Relaxed point defects in GeLi3GaSe5 (Cc)

Each is one defect in a periodic cell, named by the atoms that it adds and removes. Nearby atoms may have rearranged, and its site needn't be the most stable one. Unless it was free, the lattice is the bulk crystal's, which may come from another functional.

One Se vacancy (Ga6Ge6Li18Se29, charge +2), relaxed in r2SCAN+rVV10:
59
Lattice="-3.842 0 9.7284 6.9937 -10.1787 0.1177 6.9937 10.1787 0.1177" pbc="T T T"
Ge 6.891 -8.04 0.22
Ge 7.019 -1.312 0.166
Ge 6.998 5.528 0.238
Se 4.698 -1.234 0.749
Se 4.702 5.507 0.908
Li 3.782 -5.626 1.02
Se 11.606 2.135 1.04
Li 10.799 -2.246 1.247
Li 3.767 1.077 1.237
Se 1.312 1.128 1.601
Se 8.327 -2.338 1.752
Se 8.36 4.532 1.783
Li 0.548 -1.209 1.913
Li 7.561 -4.657 2.08
Li 7.64 2.218 2.177
Se 5.143 -4.485 2.854
Se 5.213 2.337 2.909
Ga 4.418 -2.162 3.022
Se 5.172 9.134 2.962
Ga 4.422 4.665 3.171
Ga 11.351 1.254 3.307
Se 2.208 -1.814 3.609
Li 1.436 -4.169 3.726
Se 2.172 4.745 3.652
Li 1.363 2.43 3.801
Li 8.468 -0.957 3.869
Se 9.118 1.396 3.925
Se 5.927 -1.029 4.577
Se 5.852 -7.725 4.703
Se 5.926 5.864 4.661
Ge 4.984 1.105 4.917
Ge 4.991 -5.508 5.007
Ge 5.055 8.063 5.087
Se 2.697 -5.458 5.664
Se 9.752 -2.16 5.843
Se 2.754 1.151 5.787
Li 1.85 5.648 5.856
Li 1.846 -1.28 5.959
Li 8.785 2.379 6.146
Se 6.402 -4.498 6.511
Se -0.588 -1.097 6.558
Li -1.676 1.111 6.638
Se 6.11 2.214 6.69
Li 5.657 -2.175 6.831
Li 5.528 4.763 6.862
Ga 3.797 2.169 7.711
Se 3.291 -2.35 7.765
Se 3.107 4.466 7.804
Ga 2.434 -4.646 7.95
Se 10.054 1.065 7.935
Ga 9.444 -1.326 8.113
Se 0.187 -4.881 8.452
Li -0.555 -2.54 8.644
Se 7.207 -1.605 8.631
Li 6.224 -5.189 8.871
Li 6.612 0.748 8.907
Se 3.858 -5.819 9.539
Se 3.959 7.746 9.549
Se 4.077 0.932 9.726

One Se vacancy (Ga6Ge6Li18Se29, charge -2), loosely relaxed in r2SCAN+rVV10:
59
Lattice="-3.842 0 9.7284 6.9937 -10.1787 0.1177 6.9937 10.1787 0.1177" pbc="T T T"
Ge 6.964 -1.227 0.205
Ge 7.009 5.568 0.21
Ge 6.569 -7.865 0.296
Se 4.655 -1.248 0.863
Se 4.706 5.522 0.879
Li 3.619 1.158 1.019
Li 3.896 -5.915 1.151
Li 10.848 -2.22 1.245
Se 1.227 1.24 1.588
Se 8.366 4.477 1.729
Se 8.335 -2.2 1.775
Li 7.651 -4.574 2.012
Li 0.547 -1.076 1.987
Li 7.507 2.181 2.084
Ga 11.26 1.431 2.677
Se 5.217 -4.519 2.935
Se 5.116 2.248 2.879
Ga 4.396 -2.216 3.108
Se 12.123 -0.999 3.08
Ga 4.427 4.591 3.139
Se 2.143 -2.084 3.634
Se 2.178 4.793 3.658
Se 9.066 1.482 3.758
Li 1.268 2.465 3.753
Li 8.439 -0.853 3.949
Li 8.383 5.747 3.943
Se 5.785 -7.774 4.617
Se 5.846 -1.022 4.691
Se 5.885 5.71 4.719
Ge 5.039 1.212 5.032
Ge 5.047 8.004 5.012
Ge 5.105 -5.595 5.099
Se 2.741 1.255 5.708
Se 2.799 -5.514 5.781
Se 9.729 -2.182 5.855
Li 1.828 -1.16 5.882
Li 1.897 5.617 5.932
Li 8.952 2.183 6.055
Se -0.593 -1.253 6.545
Se 6.451 -4.463 6.611
Se 6.416 2.236 6.58
Li -1.34 1.14 6.741
Li 5.667 -2.151 6.999
Li 5.737 4.586 6.994
Se 3.296 -9.078 7.796
Se 3.225 -2.261 7.788
Se 3.304 4.485 7.794
Ga 2.496 2.168 7.97
Ga 2.618 -4.648 8.069
Ga 9.521 -1.144 8.063
Se 0.251 2.001 8.481
Se 0.351 -4.947 8.636
Li 6.5 -5.822 8.746
Li -0.532 -2.603 8.706
Se 7.269 -1.344 8.7
Li 6.432 0.947 8.74
Se 4.117 -5.727 9.542
Se 3.943 1.008 9.556
Se 3.953 7.793 9.566

One Se vacancy (Ga6Ge6Li18Se29, charge -1, atomic moments summing to 0.6 μB), relaxed in r2SCAN+rVV10:
59
Lattice="-3.842 0 9.7284 6.9937 -10.1787 0.1177 6.9937 10.1787 0.1177" pbc="T T T"
Ge 6.956 -1.247 0.182
Ge 6.966 5.57 0.183
Ge 6.526 -7.982 0.462
Se 4.653 -1.273 0.851
Se 4.668 5.538 0.855
Li 3.667 1.142 1.019
Li 3.792 -5.748 1.163
Li 10.798 -2.223 1.219
Se 1.274 1.206 1.649
Se 8.303 4.51 1.738
Se 8.32 -2.198 1.773
Li 7.65 -4.569 2.04
Li 0.649 -1.142 1.976
Li 7.548 2.178 2.025
Se 5.14 2.282 2.846
Se 5.213 9.112 2.925
Se 5.231 -4.534 2.957
Ga 11.573 1.364 2.957
Ga 4.436 -2.21 3.11
Ga 4.429 4.624 3.118
Se 9.29 1.556 3.609
Se 2.192 -2.086 3.664
Se 2.189 4.819 3.671
Li 1.378 2.48 3.78
Li 8.465 -0.779 3.879
Li 8.39 5.771 3.948
Se 5.899 -7.776 4.736
Se 5.898 -0.993 4.659
Se 5.875 5.77 4.704
Ge 5.043 1.228 4.984
Ge 5.034 8.028 5.039
Ge 5.085 -5.58 5.121
Se 2.756 1.243 5.692
Se 2.783 -5.548 5.785
Se 9.712 -2.107 5.822
Li 1.837 -1.164 5.904
Li 1.874 5.663 5.937
Li 9.002 2.159 5.987
Se -0.608 -1.196 6.536
Se 6.467 2.264 6.475
Se 6.417 -4.496 6.665
Li -1.425 1.143 6.867
Li 5.702 4.579 6.95
Li 5.65 -2.166 6.957
Se 3.217 -2.32 7.786
Se 3.282 4.489 7.771
Se 3.188 -9.053 7.896
Ga 2.48 2.175 7.943
Ga 2.551 -4.692 8.083
Ga 9.475 -1.148 8.075
Se 0.245 1.995 8.49
Se 0.28 -4.949 8.606
Li 6.346 0.906 8.552
Li -0.55 -2.593 8.679
Se 7.223 -1.355 8.682
Li 6.396 -5.869 8.807
Se 3.934 0.989 9.506
Se 3.927 7.787 9.534
Se 3.968 -5.825 9.611

One Li vacancy (Ga6Ge6Li17Se30, charge -1), relaxed in r2SCAN+rVV10:
59
Lattice="-3.842 0 9.7284 6.9937 -10.1787 0.1177 6.9937 10.1787 0.1177" pbc="T T T"
Ge 6.991 -8.025 0.191
Ge 6.96 -1.187 0.2
Ge 6.978 5.5 0.212
Se 4.647 -1.239 0.864
Se 4.658 5.55 0.865
Se 11.706 2.13 0.987
Li 3.696 -5.675 1.093
Li 3.896 1.229 1.112
Li 10.771 -2.227 1.193
Se 1.388 1.147 1.616
Se 8.222 4.304 1.71
Se 8.305 -2.24 1.76
Li 0.609 -1.184 1.94
Li 7.601 -4.594 2.071
Se 5.173 -4.501 2.921
Se 5.182 9.113 2.933
Se 5.355 2.331 2.96
Ga 4.403 -2.169 3.109
Ga 4.432 4.573 3.104
Ga 11.368 1.254 3.27
Se 2.144 -2.082 3.641
Se 9.118 1.571 3.577
Se 2.179 4.751 3.648
Li 8.35 -0.773 3.836
Li 1.383 2.434 3.81
Li 8.368 5.737 3.812
Se 5.87 -7.766 4.702
Se 5.853 -0.99 4.678
Se 5.859 5.803 4.687
Ge 5.042 1.258 5.044
Ge 5.036 -5.544 5.071
Ge 5.038 8.023 5.054
Se 2.738 -5.557 5.747
Se 2.749 1.238 5.741
Se 9.72 -2.093 5.814
Li 1.869 -1.177 5.899
Li 8.848 2.175 5.946
Li 1.87 5.643 5.903
Se -0.592 -1.147 6.497
Se 6.398 -4.514 6.616
Se 6.408 2.206 6.653
Li -1.319 1.196 6.818
Li 5.659 -2.171 6.928
Li 5.679 4.564 6.941
Se 3.269 -9.089 7.775
Se 3.253 -2.29 7.796
Se 3.241 4.485 7.761
Ga 2.484 -4.616 7.998
Ga 2.514 2.147 8.019
Ga 9.482 -1.233 8.105
Se 0.246 1.985 8.515
Se 0.239 -4.785 8.554
Se 7.231 -1.389 8.643
Li -0.551 -2.454 8.674
Li 6.487 -5.855 8.782
Li 6.354 0.931 8.849
Se 3.963 -5.793 9.546
Se 3.94 7.759 9.548
Se 3.881 1.045 9.686

One Ga vacancy (Ga5Ge6Li18Se30, charge -3), loosely relaxed in r2SCAN+rVV10:
59
Lattice="-3.842 0 9.7284 6.9937 -10.1787 0.1177 6.9937 10.1787 0.1177" pbc="T T T"
Ge 6.986 5.594 0.127
Ge 6.909 -7.988 0.179
Ge 7.062 -1.152 0.316
Li 3.814 1.203 0.823
Se 4.664 5.516 0.82
Li 3.762 -5.55 1.012
Se 4.697 -1.239 0.95
Se 11.597 2.175 0.959
Li 10.733 -2.286 1.205
Se 1.318 1.18 1.593
Se 8.335 4.649 1.779
Se 8.306 -2.381 1.851
Li 7.567 -4.701 2.032
Li 0.621 -1.164 2.038
Li 7.673 2.222 1.955
Se 5.247 2.285 2.823
Se 5.146 -4.442 2.938
Se 5.159 9.067 2.906
Ga 4.421 4.559 3.053
Ga 4.376 -2.094 3.193
Ga 11.366 1.202 3.202
Se 2.168 4.734 3.619
Se 2.136 -1.931 3.838
Se 9.129 1.357 3.771
Li 8.318 -0.974 3.939
Li 1.492 2.352 3.887
Li 8.302 5.919 3.956
Se 5.845 -7.79 4.632
Se 5.858 -0.983 4.745
Se 5.809 5.752 4.693
Ge 5.044 -5.565 5.039
Ge 4.923 1.279 5.024
Ge 5.04 8.025 5.111
Se 2.737 -5.513 5.719
Se 9.681 -2.173 5.847
Se 2.808 1.462 5.868
Li 1.979 5.548 5.935
Li 8.835 2.278 5.994
Li 1.836 -0.809 6.15
Se -0.703 -0.906 6.519
Se 6.438 2.24 6.533
Se 6.42 -4.628 6.638
Li -1.545 1.411 6.831
Li 5.65 -2.258 6.968
Li 5.499 4.498 6.974
Se 3.248 -2.286 7.875
Se 10.109 1.103 7.894
Se 3.131 4.382 7.899
Ga 2.457 -4.579 8
Ga 9.448 -1.256 8.103
Se 0.396 1.44 8.176
Li 0.499 3.873 8.292
Se 0.174 -4.673 8.456
Li -0.507 -2.263 8.663
Se 7.201 -1.388 8.675
Li 6.281 0.927 8.738
Se 3.958 -5.819 9.475
Se 3.892 0.966 9.545
Se 3.944 7.875 9.599

One Ga vacancy (Ga5Ge6Li18Se30, charge -2, atomic moments summing to 0.6 μB), loosely relaxed in r2SCAN+rVV10:
59
Lattice="-3.842 0 9.7284 6.9937 -10.1787 0.1177 6.9937 10.1787 0.1177" pbc="T T T"
Ge 7.005 5.638 0.14
Ge 6.924 -7.985 0.183
Ge 6.922 -1.194 0.262
Se 4.684 5.578 0.825
Se 4.608 -1.353 0.955
Se 11.607 2.169 0.954
Li 3.785 -5.561 1.073
Li 10.714 -2.25 1.138
Li 3.78 1.124 1.085
Se 1.288 1.177 1.633
Se 8.285 -2.288 1.788
Se 8.333 4.642 1.767
Li 7.64 2.235 1.877
Li 7.576 -4.633 2.01
Li 0.617 -1.171 2.065
Se 5.272 2.33 2.841
Se 5.185 -4.494 2.991
Se 12.128 -1.1 3.009
Ga 4.412 4.604 3.048
Ga 4.381 -2.17 3.226
Ga 11.386 1.235 3.204
Se 2.168 4.838 3.615
Se 9.131 1.415 3.705
Se 2.138 -2.008 3.816
Li 1.474 2.466 3.805
Li 8.311 -0.914 3.9
Li 8.326 5.856 3.975
Se 5.879 -7.81 4.677
Se 5.864 -0.971 4.721
Se 5.802 5.784 4.69
Ge 4.936 1.28 4.997
Ge 4.974 8.009 5.04
Ge 5.054 -5.593 5.103
Se 2.742 -5.57 5.745
Se 2.77 1.434 5.694
Se 9.666 -2.114 5.845
Li 1.951 5.597 5.949
Li 8.843 2.207 6.004
Li 1.873 -0.868 6.052
Se -0.664 -1.142 6.472
Se 6.409 2.257 6.524
Se 6.418 -4.635 6.699
Li -1.278 1.228 6.852
Li 5.647 -2.255 6.973
Li 5.513 4.534 6.96
Se 3.267 -9.052 7.769
Se 3.209 -2.312 7.842
Se 3.163 4.465 7.879
Ga 2.462 -4.626 8.006
Ga 9.462 -1.182 8.118
Li 0.641 3.979 8.374
Se 0.192 -4.797 8.484
Se 0.581 1.531 8.504
Se 7.196 -1.299 8.639
Li -0.565 -2.43 8.666
Li 6.139 0.989 8.697
Se 3.549 1.005 9.397
Se 3.98 -5.824 9.493
Se 3.933 7.918 9.619

One Ge vacancy (Ga6Ge5Li18Se30, charge -4), loosely relaxed in r2SCAN+rVV10:
59
Lattice="-3.842 0 9.7284 6.9937 -10.1787 0.1177 6.9937 10.1787 0.1177" pbc="T T T"
Ge 6.989 5.553 0.185
Ge 6.744 -1.303 0.299
Li 3.916 -5.799 0.899
Se 4.684 5.489 0.871
Se 4.208 -0.777 1.048
Se 11.669 2.029 0.996
Li 3.938 1.798 1.054
Li 10.846 -2.202 1.152
Se 1.912 0.642 1.562
Se 8.399 4.534 1.701
Se 8.418 -2.153 1.763
Li 7.696 -4.521 1.901
Li 7.82 2.156 2.018
Li 0.611 -1.288 2.091
Se 5.139 -4.362 2.815
Se 5.423 2.422 3.031
Se 5.161 9.133 2.958
Ga 4.153 -2.099 3.098
Ga 11.194 1.334 3.117
Ga 4.425 4.635 3.153
Li 1.45 2.159 3.496
Se 2.148 4.589 3.565
Se 1.988 -2.26 3.902
Li 8.332 -1.041 3.968
Se 9.019 1.304 3.95
Li 8.341 5.586 3.994
Se 5.833 -7.762 4.572
Se 5.78 -0.997 4.636
Se 5.843 5.789 4.746
Ge 5.017 -5.538 4.932
Ge 5.072 1.24 5.095
Ge 5.008 8.045 5.056
Se 2.767 1.262 5.696
Se 2.779 -5.603 5.757
Se 9.717 -2.32 5.81
Li 1.877 5.47 5.835
Li 1.807 -1.135 6.03
Li 8.967 2.12 6.234
Se 6.42 -4.465 6.431
Se -0.669 -1.082 6.521
Se 6.4 2.174 6.733
Li -1.556 1.251 6.773
Li 5.587 -2.179 6.879
Li 5.773 4.565 7.036
Se 3.267 -2.221 7.758
Se 3.312 4.472 7.77
Se 3.221 -9.122 7.911
Ga 9.455 -1.092 7.978
Ga 2.531 2.147 7.983
Ga 2.66 -4.575 8.087
Se 0.251 2.119 8.349
Se 0.316 -4.571 8.5
Se 7.221 -1.549 8.541
Li 6.279 -5.706 8.658
Li -0.626 -2.286 8.802
Li 6.515 0.82 8.971
Se 3.983 -5.783 9.528
Se 3.906 0.944 9.549
Se 3.843 7.775 9.56

One Ge vacancy (Ga6Ge5Li18Se30, charge -3, atomic moments summing to 0.6 μB), loosely relaxed in r2SCAN+rVV10:
59
Lattice="-3.842 0 9.7284 6.9937 -10.1787 0.1177 6.9937 10.1787 0.1177" pbc="T T T"
Ge 6.976 -1.205 0.194
Ge 6.986 5.545 0.216
Se 4.668 5.506 0.836
Li 3.829 -5.793 0.938
Se 4.669 -1.194 0.867
Li 3.804 1.21 1.008
Li 10.831 -2.211 1.149
Se 11.582 2.057 1.064
Se 1.405 0.979 1.189
Se 8.357 -2.168 1.774
Se 8.359 4.54 1.771
Li 7.666 -4.551 1.882
Li 0.57 -1.127 1.988
Li 7.744 2.17 2.174
Se 5.185 -4.489 2.859
Se 5.26 2.292 2.93
Ga 4.372 -2.195 3.091
Se 12.115 -1.048 3.074
Li 0.99 2.5 3.099
Ga 4.39 4.58 3.078
Ga 11.146 1.314 3.175
Se 2.13 4.71 3.586
Se 2.135 -2.05 3.691
Li 8.35 -1.019 4.038
Li 8.347 5.802 3.959
Se 9.011 1.321 4.102
Se 5.768 -7.801 4.665
Se 5.813 -1.017 4.689
Se 5.825 5.758 4.67
Ge 5.033 -5.559 5.012
Ge 5.015 8.014 5.036
Ge 5.067 1.241 5.083
Se 2.76 1.338 5.661
Se 2.764 -5.49 5.753
Se 9.751 -2.244 5.905
Li 1.859 -1.059 5.911
Li 1.907 5.513 5.894
Li 9.022 2.217 6.403
Se 6.442 -4.512 6.517
Se -0.602 -1.152 6.475
Se 6.403 2.188 6.706
Li 5.635 -2.211 6.938
Li -1.461 1.169 6.859
Li 5.758 4.566 6.95
Se 3.237 -2.198 7.768
Se 3.332 4.479 7.802
Ga 2.526 2.167 7.955
Ga 2.627 -4.612 8.109
Ga 9.548 -1.103 8.12
Se 3.359 -9.097 8.196
Se 0.282 2.045 8.45
Se 0.298 -4.685 8.48
Se 7.269 -1.469 8.569
Li 6.29 -5.8 8.726
Li -0.588 -2.409 8.691
Li 6.532 0.88 8.973
Se 3.957 -5.823 9.522
Se 3.945 1.021 9.58
Se 3.92 7.756 9.619

One interstitial Se atom (Ga6Ge6Li18Se31, charge -2), loosely relaxed in r2SCAN+rVV10:
61
Lattice="-3.842 0 9.7284 6.9937 -10.1787 0.1177 6.9937 10.1787 0.1177" pbc="T T T"
Ge 6.949 -8.046 0.202
Ge 7.024 -1.263 0.195
Li 10.441 4.035 0.451
Se 4.5 5.636 0.833
Se 11.655 1.815 0.853
Se 4.763 -1.344 0.979
Li 10.772 -2.101 1.167
Li 3.898 1.029 1.377
Se 1.347 1.133 1.641
Se 8.249 4.615 1.569
Se 8.351 -2.31 1.75
Li 0.621 -1.239 1.971
Li 7.595 2.276 2.111
Li 7.1 -4.605 2.269
Se 4.297 -5.32 2.524
Ga 4.312 -2.951 2.808
Se 12.182 -1.007 3.036
Se 5.225 2.506 3.032
Ga 4.379 4.773 3.12
Ga 11.419 1.339 3.26
Se 2.3 -2.02 3.583
Se 2.128 4.9 3.647
Li 1.666 -4.415 3.692
Se 9.165 1.405 3.81
Li 1.445 2.53 3.795
Li 8.243 -0.901 3.98
Se 6.147 -3.38 4.314
Se 5.931 5.917 4.613
Se 5.953 -7.739 4.661
Se 5.899 -0.577 4.967
Ge 5.102 8.117 5.046
Ge 5.184 -5.446 5.097
Ge 5.166 1.545 5.252
Se 2.849 -5.488 5.79
Se 9.791 -2.111 5.844
Se 2.786 1.387 5.765
Li 2.091 -1.129 5.866
Li 1.659 5.665 5.962
Li 8.826 2.324 6.079
Se -0.484 -1.015 6.429
Li 5.916 -2.525 6.825
Li -1.196 1.348 6.834
Se 6.419 2.695 6.845
Li 5.581 4.965 6.95
Se 6.414 -5.045 7.111
Se 3.147 4.521 7.733
Se 3.338 -9.03 7.76
Se 3.438 -2.291 7.778
Ga 2.524 -4.552 7.987
Ga 2.463 2.171 8.031
Ga 9.504 -1.161 8.078
Se 0.255 -4.453 8.454
Li 6.355 0.846 8.528
Se 7.265 -1.411 8.579
Li -0.528 -2.16 8.7
Se 0.301 1.742 8.762
Li -0.704 3.971 9.111
Se 3.904 7.801 9.525
Se 3.976 1.007 9.587
Se 3.779 -5.766 9.737
Ge 2.938 5.594 9.84

One interstitial Se atom (Ga6Ge6Li18Se31, charge -1, atomic moments summing to 0.6 μB), loosely relaxed in r2SCAN+rVV10:
61
Lattice="-3.842 0 9.7284 6.9937 -10.1787 0.1177 6.9937 10.1787 0.1177" pbc="T T T"
Ge 6.957 -8.027 0.183
Ge 7.004 -1.269 0.154
Ge 6.865 5.533 0.174
Li 10.437 4.147 0.728
Se 4.563 5.531 0.835
Se 4.714 -1.234 0.863
Se 11.66 1.954 0.882
Li 10.768 -2.253 1.206
Li 3.793 1.1 1.25
Se 1.305 1.096 1.621
Se 8.328 -2.288 1.729
Se 8.196 4.522 1.74
Li 0.486 -1.23 1.878
Li 7.53 2.157 2.066
Li 7.282 -4.516 2.212
Se 4.783 -4.999 2.444
Ga 4.226 -2.711 2.727
Se 12.097 -1.036 3.03
Se 5.155 2.391 2.987
Ga 4.335 4.705 3.12
Ga 11.447 1.353 3.251
Se 2.136 -2.015 3.491
Se 9.188 1.516 3.749
Se 2.086 4.811 3.661
Li 8.542 -0.854 3.829
Li 1.358 2.447 3.787
Li 8.396 5.819 3.941
Se 5.806 -2.734 4.534
Se 5.841 5.863 4.649
Se 5.908 -7.731 4.674
Ge 5.056 8.092 5.038
Ge 5.171 -5.366 5.074
Ge 5.073 1.489 5.195
Se 6.39 -0.467 5.26
Se 2.804 -5.501 5.758
Se 9.753 -2.111 5.845
Li 1.982 -1.269 5.829
Se 2.766 1.242 5.754
Li 1.814 5.639 5.959
Li 8.867 2.306 6.052
Se -0.526 -1.063 6.426
Se 6.411 2.601 6.732
Li -1.258 1.305 6.786
Se 6.563 -4.988 7.003
Li 5.602 4.899 6.969
Li 5.884 -2.609 7.152
Se 3.316 -9.06 7.759
Se 3.38 -2.327 7.755
Se 3.223 4.453 7.792
Ga 2.515 -4.621 7.972
Ga 2.478 2.125 8.019
Ga 9.506 -1.193 8.107
Se 0.253 -4.595 8.509
Li -0.517 -2.274 8.646
Li 6.427 0.924 8.629
Se 0.287 1.752 8.649
Se 7.295 -1.35 8.742
Li -0.655 3.987 8.963
Se 3.989 0.972 9.55
Se 3.942 7.732 9.511
Se 3.873 -5.782 9.653

One interstitial Se atom (Ga6Ge6Li18Se31, charge -3, atomic moments summing to 0.7 μB), loosely relaxed in r2SCAN+rVV10:
61
Lattice="-3.842 0 9.7284 6.9937 -10.1787 0.1177 6.9937 10.1787 0.1177" pbc="T T T"
Ge 6.778 5.592 0.125
Ge 6.935 -8.049 0.188
Ge 7.022 -1.262 0.156
Li 10.447 4.024 0.47
Se 4.494 5.635 0.841
Se 11.655 1.79 0.883
Se 4.788 -1.32 0.995
Li 10.801 -2.097 1.092
Li 3.94 1.047 1.408
Se 1.367 1.123 1.597
Se 8.275 4.654 1.591
Se 8.395 -2.302 1.668
Li 0.64 -1.24 1.997
Li 7.636 2.297 2.135
Li 7.138 -4.601 2.246
Se 4.326 -5.299 2.484
Ga 4.399 -2.956 2.843
Se 5.198 9.098 2.898
Se 5.259 2.525 3.049
Ga 4.397 4.775 3.125
Ga 11.449 1.276 3.303
Se 2.356 -2.014 3.573
Se 2.144 4.87 3.645
Li 1.697 -4.408 3.744
Se 9.173 1.312 3.806
Li 1.404 2.502 3.769
Li 8.161 -0.99 3.96
Se 6.307 -3.316 4.259
Se 5.944 5.902 4.637
Se 5.993 -7.882 4.674
Se 5.822 -0.561 4.914
Ge 5.114 8.098 5.049
Ge 5.223 -5.446 5.13
Ge 5.14 1.562 5.281
Se 2.74 -5.509 5.832
Se 9.803 -2.134 5.839
Li 2.101 -1.099 5.842
Se 2.743 1.433 5.772
Li 8.812 2.323 6.045
Li 1.648 5.654 5.96
Se -0.469 -1.052 6.44
Li 5.894 -2.524 6.75
Li -1.192 1.312 6.843
Se 6.431 2.69 6.862
Li 5.6 4.959 6.977
Se 6.456 -4.965 7.187
Se 3.329 -9.032 7.742
Se 3.398 -2.299 7.742
Se 3.159 4.531 7.74
Ga 2.41 -4.551 7.965
Ga 2.437 2.201 8.035
Ga 9.486 -1.154 8.055
Se 0.168 -4.398 8.531
Se 7.236 -1.372 8.51
Li 6.341 0.884 8.569
Li -0.564 -2.099 8.755
Se 0.282 1.77 8.783
Li -0.741 3.998 9.115
Se 3.86 7.822 9.538
Se 3.956 1.025 9.577
Se 3.732 -5.766 9.708

One interstitial Ga atom (Ga7Ge6Li18Se30, charge +3), loosely relaxed in r2SCAN+rVV10:
61
Lattice="-3.842 0 9.7284 6.9937 -10.1787 0.1177 6.9937 10.1787 0.1177" pbc="T T T"
Ge 6.952 -8.085 0.221
Ge 7.059 5.491 0.209
Se 4.83 -1.387 0.935
Se 4.656 5.477 0.865
Li 3.786 -5.516 1.147
Li 3.721 0.95 1.119
Se 11.638 2.203 1.051
Ga 10.88 -2.431 1.192
Li 9.693 0.195 1.461
Se 1.245 1.023 1.666
Se 8.495 -2.278 1.797
Se 8.31 4.488 1.84
Li 7.638 -4.707 2.038
Li 0.622 -1.333 1.965
Li 7.477 2.186 2.057
Se 5.094 2.206 2.892
Se 5.141 8.976 2.879
Se 5.283 -4.514 2.996
Ga 4.503 -2.223 3.229
Ga 4.377 4.508 3.22
Ga 11.493 1.318 3.311
Se 2.252 -1.952 3.654
Se 9.185 1.28 3.681
Se 2.148 4.784 3.688
Li 1.435 2.411 3.783
Li 8.428 5.91 3.955
Li 8.373 -1.01 4.135
Se 5.88 5.726 4.679
Se 5.926 -7.819 4.792
Se 5.915 -1.02 4.798
Ge 5.087 -5.572 5.121
Ge 5.037 1.198 5.063
Ge 4.969 7.875 5.109
Se 2.775 -5.569 5.699
Se 2.746 1.196 5.742
Se 9.675 -2.291 5.943
Li 8.873 2.22 5.938
Li 1.874 -1.215 5.95
Li 1.851 5.449 6.001
Se -0.644 -1.164 6.414
Se 6.439 2.316 6.493
Se 6.438 -4.61 6.718
Li -1.369 1.159 6.909
Li 5.669 4.604 6.947
Li 5.713 -2.275 7.028
Se 3.308 -2.42 7.774
Se 3.291 4.403 7.835
Se 10.176 1.054 7.906
Ga 2.488 -4.75 7.984
Ga 2.486 2.103 7.97
Ga 9.623 -1.282 8.164
Se 0.254 -4.882 8.542
Li -0.391 -2.504 8.607
Li 6.613 1.16 8.64
Se 0.287 1.842 8.609
Li 6.413 -6.046 8.752
Se 7.283 -1.321 8.844
Se 3.969 -5.893 9.539
Se 4.032 0.92 9.518
Se 4.029 7.707 9.591
Ge 3.198 -1.298 9.838

One interstitial Ga atom (Ga7Ge6Li18Se30, charge +2, atomic moments summing to 0.7 μB), loosely relaxed in r2SCAN+rVV10:
61
Lattice="-3.842 0 9.7284 6.9937 -10.1787 0.1177 6.9937 10.1787 0.1177" pbc="T T T"
Ge 6.96 -8.052 0.214
Ge 6.86 -1.324 0.232
Ge 7.101 5.469 0.195
Se 4.472 -1.336 0.9
Se 4.729 5.418 0.851
Se 11.642 2.175 1.03
Li 3.854 -5.541 1.11
Li 3.724 1.079 1.068
Ga 10.983 -2.464 1.289
Li 9.621 0.085 1.478
Se 1.281 1.095 1.663
Se 8.652 -2.276 1.812
Se 8.389 4.468 1.799
Li 0.741 -1.282 1.991
Li 7.528 2.186 2.041
Li 7.69 -4.625 2.067
Se 5.149 2.215 2.89
Se 5.282 9.038 2.941
Se 5.274 -4.466 2.957
Ga 4.344 -2.201 3.162
Ga 4.4 4.504 3.21
Ga 11.511 1.3 3.295
Se 9.205 1.245 3.684
Se 2.169 4.73 3.697
Se 2.13 -2.068 3.797
Li 1.422 2.396 3.817
Li 8.414 5.791 3.958
Li 8.356 -1.071 4.102
Se 5.857 -1.06 4.722
Se 5.887 5.733 4.678
Se 5.93 -7.787 4.766
Ge 5.05 1.166 5.039
Ge 5.082 -5.537 5.078
Ge 5.008 7.905 5.12
Se 2.787 -5.626 5.697
Se 2.767 1.205 5.737
Se 9.707 -2.258 5.943
Li 1.839 -1.174 6.027
Li 8.904 2.156 5.957
Li 1.853 5.501 5.977
Se -0.654 -1.172 6.499
Se 6.465 2.241 6.497
Se 6.425 -4.549 6.672
Li -1.337 1.182 6.877
Li 5.699 4.542 6.901
Li 5.648 -2.222 7.052
Se 3.231 -9.12 7.798
Se 3.241 -2.376 7.79
Se 3.318 4.439 7.791
Ga 2.494 -4.69 7.943
Ga 2.529 2.133 7.973
Ga 9.625 -1.273 8.182
Se 0.263 -4.94 8.498
Li -0.462 -2.591 8.626
Se 0.299 1.925 8.551
Li 6.387 -5.98 8.715
Li 6.489 1.105 8.674
Se 7.313 -1.359 8.882
Se 3.945 -5.846 9.543
Se 3.977 0.928 9.525
Se 4.029 7.707 9.615

One interstitial Ge atom (Ga6Ge7Li18Se30, charge +4), loosely relaxed in r2SCAN+rVV10:
61
Lattice="-3.842 0 9.7284 6.9937 -10.1787 0.1177 6.9937 10.1787 0.1177" pbc="T T T"
Ge 7.079 -8.357 0.239
Se 4.696 -1.232 0.868
Se 4.557 5.777 1.013
Li 3.878 1.165 1.125
Se 11.831 2.158 1.074
Li 3.457 -5.692 1.276
Ge 9.112 -4.49 1.334
Li 10.776 -1.787 1.361
Li 6.337 -5.972 1.675
Se 1.437 0.894 1.677
Se 8.224 -2.336 1.828
Se 7.935 4.571 1.758
Li 0.525 -1.437 1.935
Li 7.556 2.1 1.984
Se 4.996 -4.439 2.983
Se 5.209 2.311 2.961
Ga 4.42 -2.061 3.149
Se 5.253 9.193 3.058
Ga 4.594 4.605 3.182
Ga 11.507 1.315 3.385
Se 2.123 4.688 3.35
Se 2.184 -1.844 3.669
Se 9.241 1.652 3.705
Li 1.359 2.22 3.801
Li 1.436 -4.216 3.855
Li 8.48 -0.634 4.126
Se 5.947 -0.911 4.648
Se 5.934 -7.642 4.782
Se 5.847 5.833 4.811
Ge 5.012 -5.445 5.137
Ge 5.082 1.274 5.115
Ge 5.069 8.084 5.148
Se 2.778 1.302 5.739
Se 2.721 -5.532 5.821
Li 8.735 -4.385 5.768
Se 9.736 -2.083 5.805
Li 1.837 -1.101 5.955
Li 8.825 2.274 6.057
Se 6.4 -4.335 6.584
Se -0.578 -1.132 6.61
Se 6.404 2.317 6.671
Li 5.703 -2.003 6.898
Li -1.231 1.238 6.872
Li 5.724 4.661 7.071
Se 3.136 4.456 7.644
Se 3.296 -9.089 7.746
Se 3.304 -2.292 7.747
Ga 2.454 -4.529 7.988
Ga 2.53 2.04 8.036
Ga 9.453 -1.233 8.054
Li 0.285 4.424 8.302
Se 0.301 2.032 8.621
Li -0.427 -2.506 8.702
Se 7.251 -1.431 8.709
Se 0.317 -4.855 8.779
Li 6.623 0.957 8.762
Se 4.208 -5.82 9.383
Se 4.082 0.906 9.549
Se 3.997 7.819 9.455
Ge 3.269 5.62 9.656
Ge 3.078 -1.237 9.822
